Relaxed point defects in SiAl2Ni3 (P-3m1)

Each is one defect in a periodic cell, named by the atoms that it adds and removes. Nearby atoms may have rearranged, and its site needn't be the most stable one. Unless it was free, the lattice is the bulk crystal's, which may come from another functional.

One interstitial H atom (Al16HNi24Si8), relaxed in r2SCAN with the lattice free:
49
Lattice="8.0014 0 0 0 0.0028 -9.8769 12.0021 6.9475 -9.8789" pbc="T T T"
Ni 12.001 6.881 -17.485
Al 16.002 4.68 -16.496
Ni 13.971 5.826 -15.575
Ni 18.034 5.826 -15.575
Si 10.013 3.5 -14.815
Si 13.99 3.5 -14.815
Si 12.001 6.91 -14.709
Ni 12.001 4.602 -14.061
Ni 16.002 4.672 -14.062
Al 8.001 2.328 -13.13
Al 10.01 5.796 -13.146
Al 13.993 5.796 -13.146
Ni 10.009 3.477 -12.362
Ni 13.994 3.477 -12.362
Ni 16.002 6.935 -12.381
Al 12.001 4.634 -11.555
Al 16.002 4.635 -11.566
Ni 8.001 2.33 -10.658
Ni 12.001 2.339 -10.63
Ni 14.012 5.799 -10.648
Ni 17.992 5.799 -10.648
Si 4 0.019 -9.895
Si 10.004 3.485 -9.889
Si 13.999 3.485 -9.889
Ni 16.002 4.648 -9.153
Ni 5.997 1.175 -9.123
Ni 10.005 1.175 -9.123
Ni 12.001 4.641 -9.129
Al 8.001 2.363 -8.256
Al 12.001 2.338 -8.212
Al 14.028 5.78 -8.223
Al 17.976 5.78 -8.223
Ni 4 0.022 -7.427
Ni 6.009 3.475 -7.396
Ni 9.993 3.475 -7.396
H 8.001 1.218 -6.68
Al 2.014 1.162 -6.628
Al 5.986 1.162 -6.628
Al 12.001 4.64 -6.62
Ni 12.001 2.324 -5.701
Ni 8.001 2.45 -5.644
Si 4 0.014 -4.948
Ni 6.024 1.162 -4.211
Ni 9.977 1.162 -4.211
Al 4 2.302 -3.275
Ni 8.001 0.01 -2.413
Al 5.985 1.167 -1.68
Al 10.016 1.167 -1.68
Si 8.001 0.01 -0.051
